Relaxed structures: P21/m TiS3(001) on Fd-3m Si(111)

4 cells of TiS3(001) on 5 of Si(111), with [010] along [1-21]; the film is strained by −2.3% and −3.8% in the plane and +1.8% along its normal. The learned potential PET-MAD placed the film on the substrate, for up to three pairs of terminations. DFT then relaxed up to 6 Å on each side of the interface, with the rest of the substrate held and the rest of the film rigid, and the same atoms of each slab alone.

The interface (5 H, 72 S, 80 Si and 24 Ti atoms), relaxed in r2SCAN+rVV10:
181
Lattice="0 6.6516 0 -9.6007 -3.3258 0 0 0 64" pbc="T T F"
H -9.589 -3.32 7.049
H -7.669 0.006 7.049
H -3.829 0.006 7.049
H -5.749 3.332 7.049
H -1.909 3.332 7.049
Si -9.592 -3.322 8.543
Si -7.672 0.004 8.543
Si -3.832 0.004 8.543
Si -5.752 3.33 8.543
Si -1.911 3.33 8.543
Si -7.673 -2.215 9.299
Si -9.593 1.111 9.299
Si -5.753 1.111 9.299
Si -1.913 1.111 9.299
Si -3.833 4.437 9.299
Si -7.671 -2.214 11.648
Si -9.591 1.112 11.648
Si -5.751 1.112 11.648
Si -1.911 1.112 11.648
Si -3.831 4.438 11.648
Si -9.591 -1.106 12.428
Si -5.751 -1.106 12.428
Si -7.671 2.22 12.428
Si -3.831 2.22 12.428
Si -1.911 5.546 12.428
Si -5.76 -1.109 14.774
Si -7.681 2.217 14.774
Si -3.84 2.217 14.774
Si 0 2.217 14.774
Si -1.92 5.543 14.774
Si -7.681 0 15.558
Si -3.84 0 15.558
Si 0 0 15.558
Si -5.76 3.326 15.558
Si -1.92 3.326 15.558
Si -7.681 0 17.91
Si -3.84 0 17.91
Si 0 0 17.91
Si -5.76 3.326 17.91
Si -1.92 3.326 17.91
Si -7.681 -2.217 18.694
Si -5.76 1.109 18.694
Si -1.92 1.109 18.694
Si -3.84 4.434 18.694
Si 0 4.434 18.694
Si -7.681 -2.217 21.046
Si -5.76 1.109 21.046
Si -1.92 1.109 21.046
Si -3.84 4.434 21.046
Si 0 4.434 21.046
Si -5.76 -1.109 21.829
Si -7.681 2.217 21.829
Si -3.84 2.217 21.829
Si 0 2.217 21.829
Si -1.92 5.543 21.829
Si -5.76 -1.109 24.181
Si -7.681 2.217 24.181
Si -3.84 2.217 24.181
Si 0 2.217 24.181
Si -1.92 5.543 24.181
Si -7.681 0 24.965
Si -3.84 0 24.965
Si 0 0 24.965
Si -5.76 3.326 24.965
Si -1.92 3.326 24.965
Si -7.699 -0.002 27.311
Si -3.829 -0.006 27.322
Si -0.028 -0.01 27.316
Si -5.758 3.321 27.312
Si -1.935 3.325 27.337
Si -7.697 -2.234 28.042
Si -5.762 1.093 28.055
Si -1.924 1.116 28.148
Si -3.856 4.441 28.134
Si -0.012 4.435 28.121
Si -7.709 -2.213 30.371
Si -5.793 1.131 30.388
Si -9.595 1.154 30.491
Si -1.921 1.164 30.535
Si -3.917 4.49 30.512
Si -9.54 -1.069 31.226
Si -5.894 -1.055 31.231
Si -7.653 2.267 31.238
Si -3.901 2.25 31.198
Si -1.954 5.577 31.242
S -6.791 2.358 33.316
S -9.185 -0.972 33.413
S -6.557 -0.974 33.395
S -4.246 2.359 33.374
S -4.232 -0.925 33.507
S -9.141 2.396 33.458
S -1.951 2.403 33.51
S -1.867 5.694 33.458
Ti -7.914 -2.62 34.845
Ti -7.921 0.731 34.86
Ti -3.087 0.728 34.925
Ti -3.1 4.053 34.923
S -5.513 0.729 35.839
S -5.509 4.021 35.837
S -0.706 0.714 35.861
S -0.705 4.04 35.861
S -7.904 -0.95 36.656
S -3.103 -0.942 36.716
S -7.91 2.377 36.667
S -3.117 2.383 36.713
Ti -5.51 -0.947 37.648
Ti -5.51 2.379 37.648
Ti -0.71 2.379 37.648
Ti -0.71 5.704 37.648
S -9.293 -2.58 39.166
S -9.293 0.746 39.166
S -6.519 0.678 39.179
S -4.493 0.746 39.166
S -1.719 0.678 39.179
S -6.519 4.004 39.179
S -1.719 4.004 39.179
S -4.493 4.072 39.166
S -5.227 -0.962 42.291
S -8.002 -0.916 42.265
S -3.201 -0.916 42.265
S -8.002 2.409 42.265
S -5.227 2.364 42.291
S -3.201 2.409 42.265
S -0.426 2.364 42.291
S -0.426 5.689 42.291
Ti -9.005 -2.603 43.801
Ti -9.005 0.722 43.801
Ti -4.205 0.722 43.801
Ti -4.205 4.048 43.801
S -6.606 0.715 44.737
S -1.806 0.716 44.737
S -6.606 4.041 44.737
S -1.806 4.041 44.737
S -9.007 -0.94 45.603
S -4.206 -0.94 45.603
S -9.007 2.386 45.603
S -4.206 2.386 45.603
Ti -6.605 -0.947 46.54
Ti -6.605 2.379 46.54
Ti -1.804 2.379 46.54
Ti -1.804 5.704 46.54
S -7.613 0.678 48.07
S -5.587 0.746 48.057
S -2.813 0.678 48.07
S -0.786 0.746 48.057
S -7.613 4.004 48.07
S -2.813 4.004 48.07
S -5.587 4.072 48.057
S -0.786 4.072 48.057
S -6.321 -0.962 51.183
S -9.096 -0.916 51.156
S -4.295 -0.916 51.156
S -9.096 2.41 51.156
S -6.321 2.364 51.183
S -4.295 2.409 51.156
S -1.521 2.364 51.183
S -1.521 5.689 51.183
Ti -5.299 0.722 52.692
Ti -0.498 0.722 52.692
Ti -5.299 4.048 52.692
Ti -0.498 4.048 52.692
S -7.699 -2.601 53.624
S -7.699 0.725 53.624
S -2.899 0.725 53.624
S -2.899 4.051 53.624
S -5.299 -0.939 54.48
S -5.299 2.387 54.48
S -0.499 2.387 54.48
S -0.499 5.712 54.48
Ti -7.699 -0.939 55.417
Ti -2.898 -0.939 55.417
Ti -7.699 2.386 55.417
Ti -2.898 2.386 55.417
S -8.714 -2.621 56.933
S -8.714 0.705 56.933
S -6.689 0.744 56.937
S -3.914 0.705 56.933
S -1.889 0.744 56.937
S -3.914 4.03 56.933
S -6.689 4.07 56.937
S -1.889 4.07 56.937

The strained slab of P21/m TiS3(001) alone (72 S and 24 Ti atoms), relaxed in r2SCAN+rVV10:
96
Lattice="0 6.6516 0 -9.6007 -3.3258 0 0 0 38.4" pbc="T T F"
S -6.932 -0.953 7.428
S -8.963 -0.948 7.436
S -4.163 -0.948 7.437
S -8.963 2.378 7.437
S -6.932 2.373 7.428
S -4.163 2.378 7.437
S -2.132 2.373 7.428
S -2.132 5.699 7.427
Ti -7.944 -2.613 8.951
Ti -7.944 0.713 8.951
Ti -3.144 0.713 8.951
Ti -3.144 4.038 8.951
S -5.544 0.712 9.883
S -0.744 0.712 9.883
S -5.545 4.038 9.883
S -0.744 4.038 9.883
S -7.944 -0.95 10.751
S -3.143 -0.95 10.751
S -7.944 2.375 10.751
S -3.143 2.375 10.751
Ti -5.544 -0.949 11.681
Ti -5.544 2.377 11.681
Ti -0.744 2.377 11.681
Ti -0.744 5.702 11.681
S -9.327 -2.582 13.198
S -9.327 0.744 13.198
S -6.553 0.676 13.211
S -4.526 0.744 13.198
S -1.752 0.676 13.211
S -6.553 4.002 13.211
S -1.752 4.002 13.211
S -4.526 4.07 13.198
S -5.261 -0.964 16.324
S -8.035 -0.918 16.297
S -3.235 -0.918 16.297
S -8.035 2.408 16.297
S -5.261 2.362 16.324
S -3.235 2.408 16.297
S -0.46 2.361 16.324
S -0.46 5.687 16.324
Ti -9.039 -2.606 17.833
Ti -9.039 0.72 17.833
Ti -4.238 0.72 17.833
Ti -4.238 4.046 17.833
S -6.639 0.714 18.769
S -1.839 0.714 18.769
S -6.639 4.039 18.769
S -1.839 4.039 18.769
S -9.04 -0.942 19.635
S -4.24 -0.942 19.635
S -9.04 2.384 19.635
S -4.24 2.384 19.635
Ti -6.638 -0.949 20.572
Ti -6.638 2.377 20.572
Ti -1.838 2.377 20.572
Ti -1.838 5.702 20.572
S -7.647 0.676 22.103
S -5.62 0.744 22.09
S -2.846 0.676 22.103
S -0.82 0.744 22.09
S -7.647 4.002 22.103
S -2.846 4.002 22.103
S -5.62 4.07 22.09
S -0.82 4.07 22.09
S -6.355 -0.964 25.215
S -9.129 -0.918 25.189
S -4.329 -0.918 25.189
S -9.129 2.408 25.189
S -6.355 2.362 25.215
S -4.329 2.408 25.189
S -1.554 2.361 25.215
S -1.554 5.687 25.215
Ti -5.332 0.72 26.725
Ti -0.532 0.72 26.725
Ti -5.332 4.046 26.725
Ti -0.532 4.046 26.725
S -7.733 -2.603 27.657
S -7.733 0.723 27.657
S -2.932 0.723 27.657
S -2.932 4.049 27.657
S -5.333 -0.941 28.513
S -5.333 2.385 28.513
S -0.533 2.385 28.513
S -0.533 5.71 28.513
Ti -7.732 -0.941 29.45
Ti -2.932 -0.941 29.45
Ti -7.732 2.384 29.45
Ti -2.932 2.384 29.45
S -8.748 -2.623 30.966
S -8.748 0.703 30.966
S -6.723 0.742 30.969
S -3.948 0.703 30.966
S -1.923 0.742 30.969
S -3.948 4.028 30.966
S -6.723 4.068 30.969
S -1.923 4.068 30.969
